Relaxed structures from a DFT study of CHCHCHCHCH adsorbed on Ru(0001)

They can include metastable forms and reference structures, such as a clean host or a free molecule. Learned potentials proposed many of the starting structures, and made any amorphous part.

A slab (C5H5Ru64), relaxed in rev-vdW-DF2 with the first 32 atoms held:
74
Lattice="10.8425 0 0 -5.4212 9.3898 0 0 0 22.5" pbc="T T F"
Ru 0 1.565 6
Ru 2.711 1.565 6
Ru 5.421 1.565 6
Ru 8.132 1.565 6
Ru -1.355 3.912 6
Ru 1.355 3.912 6
Ru 4.066 3.912 6
Ru 6.777 3.912 6
Ru -2.711 6.26 6
Ru 0 6.26 6
Ru 2.711 6.26 6
Ru 5.421 6.26 6
Ru -4.066 8.607 6
Ru -1.355 8.607 6
Ru 1.355 8.607 6
Ru 4.066 8.607 6
Ru 1.355 0.783 8.138
Ru 4.066 0.783 8.138
Ru 6.777 0.783 8.138
Ru 9.487 0.783 8.138
Ru 0 3.13 8.138
Ru 2.711 3.13 8.138
Ru 5.421 3.13 8.138
Ru 8.132 3.13 8.138
Ru -1.355 5.477 8.138
Ru 1.355 5.477 8.138
Ru 4.066 5.477 8.138
Ru 6.777 5.477 8.138
Ru -2.711 7.825 8.138
Ru 0 7.825 8.138
Ru 2.711 7.825 8.138
Ru 5.421 7.825 8.138
Ru 5.427 1.582 10.241
Ru 4.094 3.898 10.241
Ru 0.003 1.561 10.271
Ru 2.712 1.559 10.283
Ru 8.139 1.568 10.269
Ru -1.344 3.905 10.277
Ru 1.361 3.906 10.269
Ru 6.775 3.907 10.265
Ru -2.706 6.26 10.276
Ru 0.005 6.255 10.271
Ru 2.722 6.257 10.278
Ru 5.432 6.256 10.267
Ru -4.062 8.601 10.273
Ru -1.353 8.605 10.268
Ru 1.365 8.606 10.279
Ru 4.071 8.602 10.258
Ru 1.309 0.751 12.332
Ru 9.492 0.78 12.322
Ru -0.018 3.124 12.326
Ru 8.155 3.155 12.328
Ru -1.356 5.474 12.322
Ru 1.322 5.504 12.319
Ru 6.81 5.48 12.329
Ru -2.715 7.803 12.326
Ru 0.004 7.774 12.319
Ru 2.71 7.819 12.323
Ru 5.419 7.827 12.324
Ru 4.026 0.721 12.4
Ru 6.813 0.751 12.355
Ru 2.644 3.122 12.404
Ru 4.064 5.526 12.359
Ru 5.465 3.155 12.531
C 5.482 1.555 13.804
C 4.097 3.971 13.808
H 6.484 1.056 14.191
H 4.168 5.087 14.194
C 4.359 1.061 14.549
C 3.103 3.252 14.552
C 3.17 1.835 14.706
H 4.441 0.137 15.128
H 2.346 3.791 15.13
H 2.327 1.351 15.209

A slab (C5H5Ru64), relaxed in rev-vdW-DF2 with the first 32 atoms held:
74
Lattice="10.8425 0 0 -5.4212 9.3898 0 0 0 22.5" pbc="T T F"
Ru 0 1.565 6
Ru 2.711 1.565 6
Ru 5.421 1.565 6
Ru 8.132 1.565 6
Ru -1.355 3.912 6
Ru 1.355 3.912 6
Ru 4.066 3.912 6
Ru 6.777 3.912 6
Ru -2.711 6.26 6
Ru 0 6.26 6
Ru 2.711 6.26 6
Ru 5.421 6.26 6
Ru -4.066 8.607 6
Ru -1.355 8.607 6
Ru 1.355 8.607 6
Ru 4.066 8.607 6
Ru 1.355 0.783 8.138
Ru 4.066 0.783 8.138
Ru 6.777 0.783 8.138
Ru 9.487 0.783 8.138
Ru 0 3.13 8.138
Ru 2.711 3.13 8.138
Ru 5.421 3.13 8.138
Ru 8.132 3.13 8.138
Ru -1.355 5.477 8.138
Ru 1.355 5.477 8.138
Ru 4.066 5.477 8.138
Ru 6.777 5.477 8.138
Ru -2.711 7.825 8.138
Ru 0 7.825 8.138
Ru 2.711 7.825 8.138
Ru 5.421 7.825 8.138
Ru 4.067 3.915 10.217
Ru -4.057 8.61 10.24
Ru 0.01 1.559 10.264
Ru 2.714 1.57 10.283
Ru 5.428 1.553 10.26
Ru 8.136 1.559 10.271
Ru -1.347 3.909 10.271
Ru 1.367 3.908 10.278
Ru 6.782 3.909 10.275
Ru -2.705 6.259 10.272
Ru 0.003 6.254 10.275
Ru 2.715 6.254 10.268
Ru 5.418 6.258 10.27
Ru -1.344 8.603 10.275
Ru 1.359 8.608 10.28
Ru 4.083 8.598 10.275
Ru 4.065 0.742 12.324
Ru 1.345 0.766 12.328
Ru 6.777 0.781 12.327
Ru 9.498 0.795 12.329
Ru 0.003 3.124 12.33
Ru 8.169 3.109 12.325
Ru -1.334 5.467 12.328
Ru 1.322 5.49 12.33
Ru -2.684 7.84 12.318
Ru -0.007 7.823 12.331
Ru 2.688 7.833 12.323
Ru 2.699 3.111 12.373
Ru 5.453 3.099 12.359
Ru 6.833 5.474 12.427
Ru 5.387 7.829 12.387
Ru 4.029 5.546 12.489
C 4.126 3.979 13.806
C 4.831 6.689 14.039
H 3.215 3.439 14.272
C 5.365 3.71 14.477
C 6.116 6.14 14.47
C 6.392 4.742 14.577
H 4.202 7.184 14.797
H 6.812 6.802 15.003
H 7.311 4.458 15.098
H 5.449 2.861 15.165

A slab (C5H5Ru64), relaxed in rev-vdW-DF2 with the first 32 atoms held:
74
Lattice="10.8425 0 0 -5.4212 9.3898 0 0 0 22.5" pbc="T T F"
Ru 0 1.565 6
Ru 2.711 1.565 6
Ru 5.421 1.565 6
Ru 8.132 1.565 6
Ru -1.355 3.912 6
Ru 1.355 3.912 6
Ru 4.066 3.912 6
Ru 6.777 3.912 6
Ru -2.711 6.26 6
Ru 0 6.26 6
Ru 2.711 6.26 6
Ru 5.421 6.26 6
Ru -4.066 8.607 6
Ru -1.355 8.607 6
Ru 1.355 8.607 6
Ru 4.066 8.607 6
Ru 1.355 0.783 8.138
Ru 4.066 0.783 8.138
Ru 6.777 0.783 8.138
Ru 9.487 0.783 8.138
Ru 0 3.13 8.138
Ru 2.711 3.13 8.138
Ru 5.421 3.13 8.138
Ru 8.132 3.13 8.138
Ru -1.355 5.477 8.138
Ru 1.355 5.477 8.138
Ru 4.066 5.477 8.138
Ru 6.777 5.477 8.138
Ru -2.711 7.825 8.138
Ru 0 7.825 8.138
Ru 2.711 7.825 8.138
Ru 5.421 7.825 8.138
Ru 4.082 3.906 10.249
Ru -4.052 8.597 10.25
Ru -0.001 1.571 10.255
Ru 2.704 1.569 10.253
Ru 5.444 1.574 10.268
Ru 8.138 1.558 10.272
Ru -1.349 3.909 10.28
Ru 1.35 3.911 10.255
Ru 6.784 3.907 10.257
Ru -2.702 6.257 10.257
Ru 0.009 6.258 10.273
Ru 2.73 6.251 10.28
Ru 5.43 6.255 10.3
Ru -1.352 8.584 10.268
Ru 1.363 8.603 10.27
Ru 4.084 8.596 10.28
Ru 4.133 0.745 12.323
Ru 6.793 0.791 12.326
Ru 9.472 0.795 12.321
Ru -0.011 3.137 12.32
Ru 8.118 3.123 12.329
Ru -1.356 5.494 12.329
Ru 1.337 5.485 12.321
Ru 6.821 5.454 12.319
Ru 0.001 7.808 12.326
Ru 2.717 7.822 12.328
Ru 1.321 0.795 12.376
Ru 5.467 3.105 12.412
Ru 2.684 3.153 12.375
Ru 4.057 5.505 12.369
Ru -2.666 7.802 12.413
Ru 5.394 7.82 12.368
C 4.163 3.636 13.919
C -3.767 8.673 13.925
C 2.984 1.417 14.138
H 4.007 0.83 14.184
H 4.277 4.628 14.435
H -4.564 8.078 14.446
C 1.834 0.599 14.49
C 3.115 2.823 14.49
H 1.128 0.981 15.238
H 2.432 3.244 15.238

A slab (C5H5Ru64), relaxed in rev-vdW-DF2 with the first 32 atoms held:
74
Lattice="10.8425 0 0 -5.4212 9.3898 0 0 0 22.5" pbc="T T F"
Ru 0 1.565 6
Ru 2.711 1.565 6
Ru 5.421 1.565 6
Ru 8.132 1.565 6
Ru -1.355 3.912 6
Ru 1.355 3.912 6
Ru 4.066 3.912 6
Ru 6.777 3.912 6
Ru -2.711 6.26 6
Ru 0 6.26 6
Ru 2.711 6.26 6
Ru 5.421 6.26 6
Ru -4.066 8.607 6
Ru -1.355 8.607 6
Ru 1.355 8.607 6
Ru 4.066 8.607 6
Ru 1.355 0.783 8.138
Ru 4.066 0.783 8.138
Ru 6.777 0.783 8.138
Ru 9.487 0.783 8.138
Ru 0 3.13 8.138
Ru 2.711 3.13 8.138
Ru 5.421 3.13 8.138
Ru 8.132 3.13 8.138
Ru -1.355 5.477 8.138
Ru 1.355 5.477 8.138
Ru 4.066 5.477 8.138
Ru 6.777 5.477 8.138
Ru -2.711 7.825 8.138
Ru 0 7.825 8.138
Ru 2.711 7.825 8.138
Ru 5.421 7.825 8.138
Ru 5.431 1.567 10.218
Ru 2.716 6.26 10.238
Ru 0.006 1.562 10.272
Ru 2.717 1.561 10.272
Ru 8.132 1.56 10.279
Ru -1.343 3.906 10.276
Ru 1.364 3.911 10.27
Ru 4.084 3.909 10.272
Ru 6.787 3.908 10.266
Ru -2.7 6.262 10.279
Ru 0.004 6.255 10.275
Ru 5.418 6.252 10.274
Ru -4.057 8.601 10.271
Ru -1.35 8.597 10.258
Ru 1.364 8.612 10.284
Ru 4.07 8.601 10.263
Ru 1.324 0.757 12.325
Ru 9.487 0.78 12.329
Ru -0.013 3.121 12.328
Ru 8.176 3.144 12.33
Ru -1.34 5.476 12.33
Ru 1.339 5.489 12.318
Ru 6.809 5.492 12.322
Ru -2.702 7.822 12.328
Ru 0.008 7.787 12.324
Ru 2.721 7.808 12.325
Ru 5.419 7.836 12.328
Ru 4.037 0.751 12.36
Ru 6.792 0.763 12.371
Ru 2.663 3.125 12.431
Ru 4.111 5.485 12.383
Ru 5.468 3.204 12.485
C 5.372 1.633 13.797
C 4.673 4.35 14.034
H 6.285 1.088 14.259
C 4.136 1.37 14.475
C 3.387 3.802 14.468
C 3.112 2.405 14.581
H 5.302 4.843 14.794
H 2.692 4.465 14.999
H 2.195 2.122 15.104
H 4.052 0.52 15.163

A slab (C5H5Ru64), relaxed in rev-vdW-DF2 with the first 32 atoms held:
74
Lattice="10.8425 0 0 -5.4212 9.3898 0 0 0 22.5" pbc="T T F"
Ru 0 1.565 6
Ru 2.711 1.565 6
Ru 5.421 1.565 6
Ru 8.132 1.565 6
Ru -1.355 3.912 6
Ru 1.355 3.912 6
Ru 4.066 3.912 6
Ru 6.777 3.912 6
Ru -2.711 6.26 6
Ru 0 6.26 6
Ru 2.711 6.26 6
Ru 5.421 6.26 6
Ru -4.066 8.607 6
Ru -1.355 8.607 6
Ru 1.355 8.607 6
Ru 4.066 8.607 6
Ru 1.355 0.783 8.138
Ru 4.066 0.783 8.138
Ru 6.777 0.783 8.138
Ru 9.487 0.783 8.138
Ru 0 3.13 8.138
Ru 2.711 3.13 8.138
Ru 5.421 3.13 8.138
Ru 8.132 3.13 8.138
Ru -1.355 5.477 8.138
Ru 1.355 5.477 8.138
Ru 4.066 5.477 8.138
Ru 6.777 5.477 8.138
Ru -2.711 7.825 8.138
Ru 0 7.825 8.138
Ru 2.711 7.825 8.138
Ru 5.421 7.825 8.138
Ru 0.012 1.564 10.24
Ru 5.433 1.553 10.219
Ru 2.727 1.555 10.284
Ru 8.132 1.552 10.274
Ru -1.349 3.907 10.271
Ru 1.363 3.911 10.273
Ru 4.067 3.913 10.26
Ru 6.784 3.91 10.272
Ru 2.722 6.249 10.279
Ru -2.703 6.258 10.272
Ru 0.001 6.253 10.274
Ru 5.426 6.254 10.271
Ru -4.06 8.607 10.263
Ru -1.348 8.609 10.278
Ru 1.355 8.601 10.268
Ru 4.071 8.612 10.273
Ru 1.341 0.778 12.324
Ru 0.027 3.139 12.317
Ru 2.681 3.139 12.324
Ru -1.348 5.491 12.327
Ru 1.353 5.467 12.329
Ru 4.069 5.472 12.328
Ru 6.78 5.518 12.326
Ru -2.713 7.828 12.33
Ru -0.003 7.778 12.329
Ru 2.71 7.791 12.322
Ru 5.436 7.824 12.328
Ru 9.476 0.739 12.383
Ru 4.044 0.779 12.375
Ru 5.417 3.172 12.362
Ru 8.162 3.179 12.43
Ru 6.816 0.706 12.485
C 5.511 1.574 13.803
C 8.21 0.824 14.033
H 4.585 1.058 14.268
C 8.381 2.211 14.466
C 5.901 2.779 14.477
C 7.31 3.148 14.578
H 8.325 0.031 14.79
H 9.304 2.479 14.998
H 7.524 4.084 15.103
H 5.209 3.278 15.165
